Relaxed structures from a DFT study of interstitial N next to interstitial N in GaN (P63mc)

They can include metastable forms and reference structures, such as a clean host or a free molecule. Learned potentials proposed many of the starting structures, and made any amorphous part.

A periodic cell (Ga150N152, charge +2), relaxed in HSE06:
302
Lattice="15.9242 0 0 -7.9621 13.7908 0 0 0 15.534" pbc="T T T"
Ga 12.52 1.84 0.004
Ga 4.779 4.615 0.002
Ga -1.703 4.786 0.004
Ga 7.947 10.103 0.002
Ga -3.137 12.843 0.009
N 0.845 1.351 0.144
Ga 3.419 1.875 0.055
Ga -6.284 12.65 0.055
N 0.731 1.416 1.399
N -0.405 2.072 1.741
N 6.425 1.845 1.948
N 9.541 1.85 1.947
N 12.653 1.859 1.947
N 1.583 4.565 1.947
N 7.951 4.606 1.948
N 11.119 4.613 1.945
N -1.653 4.662 1.947
N 0.001 7.346 1.948
N 3.185 7.349 1.949
N -3.201 7.361 1.947
N 6.363 7.358 1.949
N 9.541 7.359 1.948
N -4.755 10.062 1.948
N 1.602 10.107 1.948
N 4.782 10.116 1.949
N 3.193 12.875 1.948
N 6.392 12.895 1.947
N 3.345 1.83 1.982
N 4.773 4.596 1.954
N -1.579 10.098 1.95
N 7.961 10.117 1.954
N -6.282 12.736 1.982
N -3.15 12.851 1.964
N 0.02 12.867 1.95
Ga 4.912 0.89 2.627
Ga 7.987 0.91 2.601
Ga 11.093 0.913 2.607
Ga 14.171 0.895 2.62
Ga 3.201 3.678 2.615
Ga 6.374 3.682 2.593
Ga 9.535 3.686 2.59
Ga 12.694 3.703 2.594
Ga -0.059 3.829 2.62
Ga 1.599 6.44 2.586
Ga 4.779 6.438 2.591
Ga 7.953 6.44 2.59
Ga 11.13 6.448 2.59
Ga -1.614 6.486 2.607
Ga -3.164 9.177 2.601
Ga 0.016 9.188 2.589
Ga 3.19 9.191 2.588
Ga 6.368 9.191 2.591
Ga 9.553 9.187 2.593
Ga -4.685 11.849 2.627
Ga -1.552 11.928 2.596
Ga 1.605 11.94 2.589
Ga 4.777 11.944 2.586
Ga 7.97 11.938 2.616
Ga 1.986 0.692 2.695
N 1.621 0.902 4.538
N 7.969 0.914 4.548
N 11.143 0.918 4.549
N 14.326 0.924 4.534
N -0.006 3.68 4.534
N 6.368 3.673 4.543
N 9.549 3.678 4.539
N 12.733 3.681 4.539
N -1.593 6.439 4.549
N 1.594 6.426 4.536
N 4.778 6.433 4.541
N 7.959 6.437 4.54
N 11.143 6.44 4.539
N -3.177 9.191 4.548
N 0.009 9.188 4.538
N 3.19 9.19 4.538
N 6.372 9.195 4.541
N 9.557 9.197 4.543
N -1.577 11.943 4.546
N 1.601 11.947 4.538
N 4.786 11.955 4.536
N 4.798 0.906 4.564
N 3.184 3.671 4.555
N -4.756 11.94 4.564
N 7.967 11.956 4.555
Ga 0.003 1.837 5.157
Ga 3.219 1.844 5.212
Ga 6.388 1.841 5.198
Ga 9.552 1.844 5.187
Ga 12.725 1.848 5.19
Ga -1.608 4.604 5.19
Ga 1.597 4.598 5.19
Ga 4.784 4.601 5.186
Ga 7.959 4.601 5.18
Ga 11.134 4.604 5.177
Ga -3.191 7.355 5.187
Ga 0.005 7.355 5.18
Ga 3.188 7.354 5.177
Ga 6.368 7.356 5.18
Ga 9.549 7.356 5.18
Ga -4.77 10.095 5.198
Ga -1.581 10.105 5.184
Ga 1.599 10.109 5.178
Ga 4.78 10.111 5.177
Ga 7.962 10.105 5.186
Ga -6.358 12.839 5.212
Ga -3.16 12.857 5.203
Ga 0.013 12.865 5.184
Ga 3.187 12.866 5.18
Ga 6.37 12.867 5.19
N 0.008 1.834 7.111
N 3.187 1.834 7.148
N 6.371 1.839 7.142
N 9.553 1.842 7.132
N 12.741 1.839 7.133
N -1.592 4.595 7.133
N 1.59 4.591 7.136
N 4.775 4.596 7.134
N 7.958 4.599 7.129
N 11.14 4.601 7.124
N -3.189 7.354 7.132
N 0.003 7.353 7.127
N 3.184 7.353 7.127
N 6.366 7.357 7.131
N 9.55 7.357 7.129
N -4.777 10.111 7.142
N -1.589 10.11 7.132
N 1.595 10.111 7.127
N 4.779 10.114 7.127
N 7.962 10.115 7.134
N -6.364 12.871 7.148
N -3.179 12.868 7.147
N 0.005 12.869 7.132
N 3.187 12.87 7.127
N 6.373 12.876 7.136
Ga 1.592 0.919 7.781
Ga 4.786 0.915 7.78
Ga 7.965 0.916 7.769
Ga 11.141 0.916 7.76
Ga 14.335 0.923 7.769
Ga -0.002 3.672 7.769
Ga 3.188 3.679 7.774
Ga 6.37 3.681 7.771
Ga 9.549 3.682 7.764
Ga 12.728 3.684 7.757
Ga -1.592 6.442 7.76
Ga 1.593 6.438 7.764
Ga 4.776 6.437 7.767
Ga 7.958 6.438 7.766
Ga 11.14 6.438 7.764
Ga -3.181 9.193 7.769
Ga 0.005 9.193 7.765
Ga 3.186 9.193 7.763
Ga 6.368 9.194 7.767
Ga 9.552 9.192 7.771
Ga -4.769 11.947 7.78
Ga -1.582 11.946 7.772
Ga 1.596 11.948 7.765
Ga 4.775 11.95 7.764
Ga 7.963 11.948 7.774
N 1.585 0.923 9.743
N 4.775 0.918 9.731
N 7.958 0.917 9.717
N 11.136 0.917 9.708
N 14.332 0.926 9.732
N -0.006 3.674 9.732
N 3.185 3.673 9.726
N 6.365 3.68 9.721
N 9.546 3.682 9.715
N 12.724 3.686 9.702
N -1.596 6.446 9.708
N 1.592 6.437 9.714
N 4.774 6.435 9.72
N 7.957 6.439 9.718
N 11.138 6.44 9.715
N -3.185 9.199 9.717
N 0.002 9.194 9.715
N 3.186 9.193 9.715
N 6.369 9.197 9.72
N 9.55 9.196 9.721
N -1.589 11.95 9.721
N 1.594 11.95 9.715
N -4.778 11.954 9.731
N 4.776 11.952 9.714
N 7.966 11.954 9.726
Ga 6.373 1.842 10.35
Ga 9.545 1.844 10.341
Ga 12.716 1.851 10.324
Ga -1.615 4.611 10.324
Ga 1.598 4.605 10.34
Ga 11.133 4.605 10.347
Ga -3.194 7.36 10.341
Ga 0 7.358 10.346
Ga -4.779 10.108 10.35
Ga 1.594 10.112 10.349
Ga 3.182 12.87 10.346
Ga 6.366 12.862 10.34
Ga -0.005 1.842 10.374
Ga 3.189 1.839 10.36
Ga 4.777 4.6 10.357
Ga 7.956 4.602 10.352
Ga 3.184 7.358 10.351
Ga 6.366 7.357 10.352
Ga 9.547 7.358 10.352
Ga -1.589 10.111 10.35
Ga 4.774 10.112 10.351
Ga 7.959 10.111 10.357
Ga -6.368 12.867 10.36
Ga -3.177 12.866 10.354
Ga 0.004 12.869 10.35
N 3.186 1.831 12.334
N 6.37 1.844 12.301
N 9.536 1.849 12.291
N 12.696 1.86 12.272
N -1.632 4.624 12.272
N 1.604 4.606 12.296
N 4.769 4.595 12.314
N 7.95 4.604 12.306
N 11.127 4.608 12.304
N -3.203 7.366 12.291
N -0.001 7.355 12.3
N 3.183 7.357 12.305
N 6.362 7.359 12.306
N 9.542 7.362 12.306
N -4.782 10.11 12.301
N -1.589 10.11 12.303
N 1.594 10.112 12.302
N 4.774 10.114 12.305
N 7.959 10.121 12.314
N -6.362 12.874 12.334
N -3.175 12.866 12.308
N 0.004 12.87 12.303
N 3.184 12.872 12.3
N 6.367 12.857 12.296
N -0.013 1.846 12.388
Ga 1.604 0.913 12.918
Ga 4.802 0.908 12.929
Ga 7.959 0.916 12.928
Ga 11.111 0.919 12.915
Ga 14.251 0.898 12.862
Ga 3.184 3.678 12.942
Ga 6.366 3.68 12.94
Ga 9.538 3.683 12.934
Ga 12.714 3.692 12.92
Ga -0.022 3.758 12.862
Ga 1.593 6.448 12.939
Ga 4.773 6.439 12.938
Ga 7.953 6.441 12.938
Ga 11.134 6.447 12.934
Ga -1.61 6.466 12.915
Ga -3.184 9.198 12.928
Ga 0.004 9.195 12.935
Ga 3.184 9.194 12.938
Ga 6.364 9.195 12.938
Ga 9.55 9.196 12.94
Ga -4.755 11.936 12.929
Ga -1.579 11.944 12.939
Ga 1.593 11.947 12.935
Ga 4.767 11.945 12.939
Ga 7.961 11.952 12.942
N 14.062 0.889 14.804
N -0.109 3.927 14.804
N 4.858 0.886 14.884
N 7.957 0.903 14.88
N 11.035 0.898 14.868
N 3.167 3.656 14.911
N 6.357 3.676 14.898
N 9.534 3.682 14.891
N 12.724 3.686 14.897
N 1.593 6.437 14.896
N 4.771 6.437 14.893
N 7.95 6.442 14.892
N -1.63 6.543 14.868
N 11.132 6.451 14.891
N -3.174 9.206 14.88
N 0.012 9.197 14.889
N 3.188 9.192 14.893
N 6.365 9.198 14.893
N 9.549 9.205 14.898
N -4.708 11.898 14.884
N -1.566 11.937 14.893
N 1.596 11.939 14.889
N 4.776 11.95 14.896
N 7.972 11.978 14.911
N 1.838 0.777 15.009
Ga -0.77 2.283 15.296
Ga 6.42 1.84 15.531
Ga 9.498 1.847 15.531
Ga 1.577 4.607 15.529
Ga 7.947 4.61 15.531
Ga 11.105 4.621 15.529
Ga -3.22 7.399 15.531
Ga 0.004 7.374 15.526
Ga 3.184 7.36 15.53
Ga 6.362 7.359 15.531
Ga 9.535 7.361 15.531
Ga -4.754 10.069 15.531
Ga -1.577 10.105 15.529
Ga 1.599 10.109 15.528
Ga 4.773 10.111 15.53
Ga 0.015 12.862 15.529
Ga 3.17 12.858 15.526
Ga 6.353 12.879 15.529

A periodic cell (Ga150N152, charge +1, net moment 1 μB), relaxed in HSE06:
302
Lattice="15.9242 0 0 -7.9621 13.7908 0 0 0 15.534" pbc="T T T"
Ga 6.362 1.85 -0.001
Ga -0.126 2.03 0.001
Ga -1.634 4.649 -0.001
Ga 7.951 4.603 -0.002
Ga 11.124 4.609 -0.001
Ga -3.167 7.327 0.001
Ga 9.541 7.356 0.005
Ga -1.55 10.088 0.008
Ga 7.959 10.141 0.003
Ga -2.983 12.884 0.035
Ga 0.05 12.872 -0.001
Ga 6.178 12.884 0.003
Ga -4.705 9.953 0.06
N -5.404 12.582 0.159
N -5.697 12.333 1.441
N -6.806 13.109 1.765
N 3.174 1.804 1.942
N -0.071 1.909 1.945
N 12.703 1.858 1.946
N -1.61 4.601 1.949
N 1.593 4.586 1.947
N 4.775 4.589 1.949
N 3.196 7.348 1.949
N 3.165 12.883 1.949
N 6.26 12.895 1.947
N 6.361 1.834 1.952
N 9.539 1.848 1.95
N 7.952 4.599 1.951
N 11.129 4.602 1.951
N -3.154 7.29 1.952
N 0.017 7.336 1.952
N 6.373 7.358 1.951
N 9.551 7.357 1.957
N -4.661 9.938 1.998
N -1.547 10.084 1.965
N 1.616 10.107 1.952
N 4.784 10.116 1.95
N 7.979 10.136 1.955
N -3.02 12.848 1.975
N 0.056 12.875 1.951
Ga 4.784 0.898 2.599
Ga 7.961 0.92 2.591
Ga 11.124 0.927 2.589
Ga 14.284 0.945 2.588
Ga 1.529 1.038 2.596
Ga -0.022 3.721 2.604
Ga 3.189 3.668 2.579
Ga 6.367 3.674 2.588
Ga 9.543 3.682 2.589
Ga 12.72 3.691 2.589
Ga -1.568 6.413 2.602
Ga 1.611 6.425 2.587
Ga 4.784 6.43 2.587
Ga 7.961 6.434 2.591
Ga 11.146 6.433 2.593
Ga -3.082 9.08 2.63
Ga 0.044 9.168 2.596
Ga 3.2 9.181 2.589
Ga 6.375 9.191 2.586
Ga 9.574 9.189 2.608
Ga -1.468 11.919 2.62
Ga 1.614 11.941 2.601
Ga 4.719 11.947 2.606
Ga 7.806 11.947 2.602
Ga -4.417 11.723 2.672
N 1.586 0.921 4.528
N 4.776 0.907 4.547
N 7.959 0.913 4.543
N 11.139 0.919 4.54
N 14.323 0.923 4.538
N -0.001 3.68 4.55
N 3.187 3.666 4.533
N 6.37 3.672 4.54
N 9.55 3.679 4.541
N 12.735 3.682 4.541
N 1.603 6.428 4.539
N 4.783 6.43 4.539
N 7.964 6.435 4.542
N 11.15 6.438 4.546
N 0.02 9.182 4.548
N 3.195 9.187 4.54
N 6.377 9.195 4.539
N -4.746 11.928 4.538
N 7.952 11.954 4.532
N -1.581 6.429 4.551
N -3.154 9.174 4.573
N 9.56 9.196 4.555
N -1.568 11.935 4.564
N 1.6 11.944 4.55
N 4.771 11.949 4.551
Ga -6.364 12.865 5.145
Ga -0.011 1.841 5.182
Ga 3.186 1.833 5.18
Ga 6.371 1.837 5.18
Ga 9.549 1.842 5.178
Ga 12.727 1.845 5.175
Ga -1.597 4.594 5.186
Ga 1.599 4.593 5.177
Ga 4.779 4.592 5.174
Ga 7.959 4.596 5.179
Ga 11.14 4.598 5.179
Ga -3.175 7.335 5.2
Ga 0.014 7.345 5.185
Ga 3.193 7.349 5.177
Ga 6.373 7.353 5.177
Ga 9.555 7.35 5.183
Ga -4.761 10.08 5.204
Ga -1.565 10.097 5.203
Ga 1.607 10.105 5.185
Ga 4.781 10.108 5.18
Ga 7.965 10.112 5.184
Ga -3.155 12.869 5.201
Ga 0.017 12.871 5.195
Ga 3.182 12.875 5.187
Ga 6.358 12.878 5.185
N 0 1.836 7.13
N 3.183 1.832 7.131
N 6.367 1.837 7.13
N 9.549 1.841 7.129
N 12.731 1.843 7.123
N -1.596 4.596 7.133
N 1.596 4.595 7.125
N 4.777 4.595 7.126
N 7.958 4.598 7.131
N 11.141 4.599 7.13
N -3.184 7.35 7.145
N 0.005 7.351 7.134
N 3.189 7.353 7.128
N 6.371 7.356 7.128
N 9.554 7.357 7.134
N -4.77 10.111 7.145
N -1.583 10.108 7.149
N 1.599 10.11 7.134
N 4.781 10.111 7.129
N 7.966 10.118 7.135
N -6.362 12.866 7.106
N -3.18 12.865 7.142
N 0.003 12.872 7.141
N 3.184 12.875 7.133
N 6.371 12.871 7.132
Ga 1.591 0.911 7.763
Ga 4.78 0.917 7.769
Ga 7.961 0.922 7.769
Ga 11.141 0.924 7.764
Ga 14.321 0.925 7.754
Ga 0.001 3.682 7.757
Ga 3.186 3.677 7.761
Ga 6.368 3.677 7.766
Ga 9.55 3.68 7.766
Ga 12.732 3.68 7.764
Ga -1.588 6.434 7.77
Ga 1.598 6.433 7.766
Ga 4.78 6.434 7.764
Ga 7.961 6.436 7.768
Ga 11.144 6.434 7.772
Ga -3.177 9.189 7.78
Ga 0.011 9.187 7.774
Ga 3.19 9.19 7.767
Ga 6.371 9.193 7.764
Ga 9.557 9.192 7.773
Ga -1.585 11.947 7.779
Ga 1.596 11.948 7.769
Ga 4.774 11.949 7.76
Ga -4.777 11.951 7.775
Ga 7.968 11.957 7.766
N 1.586 0.916 9.727
N 4.778 0.914 9.721
N 7.957 0.922 9.719
N 11.137 0.925 9.714
N 14.314 0.929 9.698
N -0.004 3.69 9.704
N 3.184 3.68 9.711
N 6.366 3.677 9.719
N 9.548 3.682 9.718
N 12.73 3.684 9.714
N -1.592 6.442 9.718
N 1.596 6.436 9.716
N 4.779 6.436 9.716
N 7.961 6.44 9.721
N 11.142 6.44 9.723
N -3.185 9.197 9.73
N 0.005 9.192 9.723
N 3.188 9.192 9.717
N 6.37 9.195 9.715
N 9.559 9.198 9.725
N 1.59 11.95 9.718
N -4.783 11.957 9.736
N -1.593 11.951 9.729
N 4.769 11.951 9.709
N 7.965 11.962 9.73
Ga 3.19 1.845 10.338
Ga 12.725 1.848 10.347
Ga -0.023 1.853 10.319
Ga -1.602 4.603 10.342
Ga 1.592 4.598 10.347
Ga 4.777 10.114 10.349
Ga 7.961 10.109 10.344
Ga 3.178 12.877 10.343
Ga 6.351 12.884 10.327
Ga 6.368 1.841 10.356
Ga 9.547 1.845 10.353
Ga 4.776 4.599 10.352
Ga 7.957 4.601 10.353
Ga 11.138 4.602 10.354
Ga -3.187 7.354 10.353
Ga 0.004 7.353 10.353
Ga 3.187 7.354 10.352
Ga 6.368 7.357 10.354
Ga 9.552 7.358 10.36
Ga -4.775 10.114 10.365
Ga -1.585 10.109 10.357
Ga 1.597 10.112 10.353
Ga -6.369 12.874 10.379
Ga -3.182 12.87 10.363
Ga 0.003 12.875 10.351
N 3.195 1.849 12.29
N 6.362 1.839 12.31
N 9.541 1.848 12.306
N -0.048 1.872 12.261
N 12.716 1.854 12.302
N -1.613 4.612 12.291
N 1.591 4.597 12.3
N 4.774 4.6 12.305
N 7.954 4.604 12.306
N 11.132 4.608 12.307
N -3.19 7.356 12.303
N 0.004 7.353 12.304
N 3.187 7.355 12.304
N 6.367 7.36 12.307
N 9.551 7.368 12.315
N -4.769 10.119 12.33
N -1.582 10.107 12.309
N 1.598 10.113 12.305
N 4.779 10.116 12.302
N 7.962 10.107 12.298
N -3.18 12.863 12.327
N 0.004 12.877 12.3
N 3.169 12.883 12.293
N 6.331 12.895 12.273
N -6.373 12.884 12.383
Ga 4.775 0.917 12.942
Ga 7.956 0.922 12.942
Ga 11.129 0.927 12.935
Ga 14.305 0.938 12.922
Ga 1.563 1.005 12.862
Ga -0.021 3.708 12.918
Ga 3.185 3.686 12.943
Ga 6.365 3.681 12.94
Ga 9.544 3.685 12.94
Ga 12.724 3.693 12.936
Ga -1.594 6.444 12.933
Ga 1.597 6.437 12.939
Ga 4.778 6.437 12.942
Ga 7.958 6.441 12.942
Ga 11.142 6.443 12.944
Ga -3.167 9.184 12.941
Ga 0.012 9.188 12.943
Ga 3.188 9.191 12.939
Ga 6.365 9.194 12.945
Ga -1.567 11.942 12.935
Ga 7.895 11.942 12.876
Ga 1.591 11.95 12.932
Ga 4.749 11.956 12.92
Ga 9.557 9.202 12.952
Ga -4.759 11.946 12.96
N 1.45 1.214 14.781
N 7.724 11.944 14.811
N 4.764 0.899 14.902
N 7.95 0.919 14.898
N 11.12 0.927 14.892
N 14.296 0.941 14.893
N 3.186 3.674 14.898
N 6.364 3.678 14.894
N 9.54 3.687 14.894
N 12.718 3.699 14.892
N -0.048 3.796 14.868
N 1.606 6.438 14.891
N 4.783 6.435 14.895
N 7.958 6.442 14.896
N 11.14 6.45 14.9
N -1.586 6.455 14.882
N -3.124 9.147 14.891
N 0.029 9.178 14.895
N 3.192 9.184 14.892
N 6.375 9.201 14.9
N 9.56 9.219 14.915
N -1.494 11.918 14.884
N 1.596 11.938 14.882
N 4.681 11.938 14.871
N -4.51 11.795 14.986
Ga -7.06 13.317 15.319
Ga 3.154 1.821 15.521
Ga 9.534 1.853 15.532
Ga 12.691 1.867 15.529
Ga 1.595 4.609 15.524
Ga 4.773 4.597 15.53
Ga 0.015 7.346 15.53
Ga 3.193 7.352 15.529
Ga 6.368 7.36 15.532
Ga 1.609 10.106 15.53
Ga 4.769 10.107 15.528
Ga 3.138 12.881 15.532

A periodic cell (Ga150N152), relaxed in HSE06:
302
Lattice="15.9242 0 0 -7.9621 13.7908 0 0 0 15.534" pbc="T T T"
Ga 9.54 1.839 0
Ga 7.954 4.595 -0.001
Ga 9.549 7.355 0
Ga -1.588 10.118 0.006
Ga 1.598 10.113 0
Ga -0.006 12.865 0.003
Ga 6.358 12.885 0.003
Ga -3.233 12.865 0.063
N -5.026 13.351 0.9
N 12.71 1.854 1.947
N -0.1 1.952 1.925
N -1.626 4.628 1.943
N 1.588 4.603 1.948
N 4.779 4.597 1.95
N 11.132 4.602 1.95
N -3.179 7.328 1.946
N 6.374 7.352 1.949
N -5.57 12.847 1.875
N 3.187 12.88 1.946
N 3.151 1.845 1.974
N 6.36 1.832 1.955
N 9.544 1.845 1.953
N 7.956 4.598 1.953
N 0.012 7.34 1.951
N 3.195 7.351 1.951
N 9.555 7.366 1.956
N -4.715 10.062 1.954
N -1.545 10.079 1.968
N 1.616 10.105 1.956
N 4.786 10.111 1.954
N 7.971 10.118 1.955
N 0.09 12.872 1.954
N 6.291 12.881 1.955
N -6.882 13.124 1.972
N -2.924 12.807 2.068
Ga 4.785 0.88 2.604
Ga 7.961 0.914 2.588
Ga 11.132 0.924 2.585
Ga 14.296 0.934 2.579
Ga 1.459 1.134 2.647
Ga 3.188 3.689 2.584
Ga 6.367 3.67 2.584
Ga 9.546 3.679 2.587
Ga 12.723 3.688 2.583
Ga -0.039 3.75 2.586
Ga -1.588 6.441 2.59
Ga 1.606 6.434 2.586
Ga 4.784 6.431 2.586
Ga 7.965 6.435 2.586
Ga 11.143 6.435 2.587
Ga -3.127 9.131 2.59
Ga 0.039 9.166 2.594
Ga 3.201 9.183 2.59
Ga 6.374 9.181 2.586
Ga 9.575 9.204 2.598
Ga 1.638 11.943 2.596
Ga 4.742 11.95 2.593
Ga -1.407 11.902 2.651
Ga 7.804 11.908 2.662
Ga -4.342 11.74 2.798
N 7.966 0.911 4.545
N 11.144 0.917 4.541
N 14.328 0.92 4.538
N -0.005 3.688 4.541
N 3.188 3.678 4.541
N 6.372 3.673 4.539
N 9.553 3.676 4.541
N 12.737 3.68 4.537
N -1.585 6.437 4.543
N 1.602 6.432 4.54
N 4.783 6.431 4.539
N 7.965 6.432 4.54
N 11.151 6.434 4.54
N 0.022 9.18 4.549
N 3.197 9.187 4.544
N 6.376 9.187 4.541
N 4.777 11.947 4.548
N 1.582 0.941 4.567
N 4.779 0.91 4.561
N -3.166 9.184 4.55
N 9.566 9.192 4.552
N -4.723 11.916 4.646
N -1.537 11.925 4.601
N 1.614 11.942 4.55
N 7.944 11.929 4.591
Ga 3.193 1.843 5.184
Ga 6.377 1.838 5.178
Ga 9.554 1.839 5.178
Ga 12.731 1.842 5.172
Ga -0.021 1.853 5.197
Ga -1.599 4.601 5.179
Ga 1.596 4.597 5.174
Ga 4.782 4.595 5.175
Ga 7.961 4.594 5.176
Ga 11.144 4.595 5.177
Ga -3.178 7.343 5.184
Ga 0.012 7.346 5.183
Ga 3.193 7.35 5.179
Ga 6.372 7.348 5.178
Ga 9.556 7.346 5.176
Ga -4.763 10.067 5.236
Ga -1.566 10.089 5.203
Ga 1.608 10.106 5.186
Ga 4.784 10.108 5.18
Ga 7.964 10.092 5.2
Ga -6.366 12.867 5.152
Ga -3.124 12.874 5.228
Ga 0.038 12.87 5.206
Ga 3.193 12.872 5.187
Ga 6.357 12.876 5.195
N -0.008 1.844 7.137
N 3.19 1.84 7.132
N 6.378 1.84 7.129
N 9.555 1.839 7.131
N 12.732 1.842 7.123
N -1.598 4.599 7.128
N 1.594 4.598 7.124
N 4.781 4.596 7.127
N 7.962 4.595 7.129
N 11.144 4.596 7.129
N -3.183 7.347 7.133
N 9.555 7.347 7.128
N 0.005 7.35 7.135
N 3.189 7.352 7.131
N 6.372 7.352 7.13
N -1.582 10.1 7.148
N 1.6 10.11 7.138
N 4.781 10.11 7.132
N 7.964 10.103 7.143
N -6.363 12.869 7.113
N 3.189 12.872 7.137
N 6.366 12.873 7.138
N -4.77 10.094 7.167
N -3.163 12.869 7.162
N 0.018 12.873 7.151
Ga 1.593 0.92 7.751
Ga 4.788 0.925 7.765
Ga 7.967 0.921 7.776
Ga 11.145 0.921 7.768
Ga 14.32 0.923 7.76
Ga -0.001 3.689 7.759
Ga 3.187 3.682 7.759
Ga 6.371 3.677 7.767
Ga 9.553 3.677 7.767
Ga 12.736 3.678 7.764
Ga -1.589 6.434 7.77
Ga 1.598 6.434 7.768
Ga 4.78 6.433 7.768
Ga 7.962 6.431 7.767
Ga 11.147 6.432 7.769
Ga -3.169 9.18 7.781
Ga 0.012 9.186 7.778
Ga 3.191 9.19 7.771
Ga 6.368 9.187 7.771
Ga 9.551 9.178 7.775
Ga -1.571 11.942 7.778
Ga 1.603 11.948 7.781
Ga 4.776 11.948 7.77
Ga -4.771 11.95 7.76
Ga 7.965 11.951 7.754
N 1.587 0.929 9.703
N 4.784 0.924 9.706
N 7.961 0.918 9.725
N 11.141 0.92 9.72
N 14.314 0.922 9.702
N -0.004 3.696 9.703
N 3.185 3.689 9.706
N 6.368 3.678 9.718
N 9.551 3.677 9.719
N 12.734 3.68 9.715
N -1.592 6.439 9.719
N 1.595 6.438 9.719
N 4.779 6.436 9.719
N 7.96 6.433 9.72
N 11.145 6.436 9.72
N -3.172 9.186 9.721
N 0.006 9.192 9.727
N 3.187 9.192 9.722
N 6.365 9.19 9.72
N 9.548 9.182 9.715
N -1.581 11.945 9.721
N 1.595 11.949 9.729
N 4.771 11.948 9.718
N -4.777 11.95 9.712
N 7.956 11.951 9.707
Ga 3.195 1.849 10.322
Ga -0.022 1.855 10.309
Ga -4.776 10.096 10.323
Ga 7.96 10.108 10.34
Ga -6.375 12.876 10.326
Ga -3.173 12.875 10.33
Ga 6.36 12.876 10.334
Ga 6.371 1.84 10.359
Ga 9.55 1.839 10.359
Ga 12.729 1.843 10.353
Ga -1.599 4.602 10.35
Ga 1.593 4.6 10.35
Ga 4.777 4.598 10.356
Ga 7.959 4.595 10.357
Ga 11.142 4.597 10.355
Ga 9.552 7.349 10.36
Ga -3.185 7.352 10.36
Ga 0.002 7.354 10.359
Ga 3.187 7.355 10.357
Ga 6.369 7.353 10.358
Ga -1.587 10.112 10.364
Ga 1.596 10.111 10.363
Ga 4.777 10.112 10.358
Ga 0.002 12.87 10.366
Ga 3.183 12.873 10.359
N -0.05 1.874 12.243
N 6.367 1.839 12.307
N 9.545 1.84 12.31
N 12.723 1.845 12.304
N 3.202 1.858 12.262
N -1.608 4.609 12.299
N 1.59 4.6 12.302
N 4.776 4.601 12.308
N 7.956 4.597 12.309
N 11.137 4.599 12.307
N -3.189 7.354 12.309
N 0 7.357 12.309
N 3.186 7.357 12.309
N 6.369 7.356 12.311
N 9.549 7.352 12.31
N -4.778 10.078 12.258
N -1.592 10.115 12.314
N 1.594 10.112 12.313
N 4.778 10.115 12.31
N 7.96 10.105 12.291
N -6.385 12.89 12.281
N -3.172 12.878 12.269
N -0.004 12.87 12.316
N 3.178 12.874 12.309
N 6.35 12.882 12.283
Ga 1.567 0.996 12.81
Ga -4.759 11.926 12.83
Ga 4.771 0.914 12.939
Ga 7.954 0.918 12.95
Ga 11.136 0.922 12.944
Ga 14.318 0.929 12.927
Ga -0.015 3.696 12.928
Ga 3.184 3.68 12.944
Ga 6.365 3.675 12.946
Ga 9.547 3.678 12.945
Ga 12.73 3.684 12.94
Ga -1.596 6.443 12.941
Ga 1.593 6.438 12.943
Ga 4.777 6.436 12.945
Ga 7.959 6.433 12.947
Ga 11.142 6.437 12.944
Ga -3.185 9.193 12.941
Ga 0 9.196 12.949
Ga 3.186 9.194 12.947
Ga 6.369 9.194 12.945
Ga 9.556 9.194 12.937
Ga 7.931 11.946 12.879
Ga 1.588 11.951 12.947
Ga 4.769 11.955 12.942
Ga -1.603 11.956 12.961
N 1.513 1.075 14.718
N -4.785 11.862 14.723
N 7.927 11.958 14.84
N 4.77 0.919 14.884
N 7.953 0.916 14.903
N 11.133 0.922 14.896
N 14.308 0.929 14.885
N -0.025 3.723 14.878
N 3.18 3.678 14.898
N 6.365 3.676 14.898
N 9.546 3.678 14.897
N 12.727 3.686 14.893
N 1.596 6.441 14.894
N 4.78 6.437 14.897
N 7.96 6.434 14.899
N 11.141 6.438 14.898
N -1.595 6.45 14.891
N -3.177 9.188 14.896
N 0.006 9.195 14.901
N 3.192 9.195 14.899
N 6.378 9.203 14.9
N 9.55 9.188 14.897
N 1.591 11.949 14.896
N -1.605 11.954 14.912
N 4.773 11.956 14.893
Ga -6.419 12.992 15.12
Ga 3.149 1.812 15.517
Ga 6.351 1.831 15.529
Ga 12.719 1.847 15.528
Ga -0.044 1.888 15.499
Ga -1.612 4.619 15.525
Ga 1.587 4.6 15.523
Ga 4.772 4.593 15.529
Ga 11.134 4.6 15.531
Ga -3.187 7.356 15.525
Ga 0.002 7.357 15.529
Ga 3.189 7.356 15.53
Ga 6.371 7.359 15.529
Ga -4.775 10.114 15.505
Ga 4.781 10.119 15.532
Ga 7.974 10.132 15.526
Ga 3.179 12.873 15.528
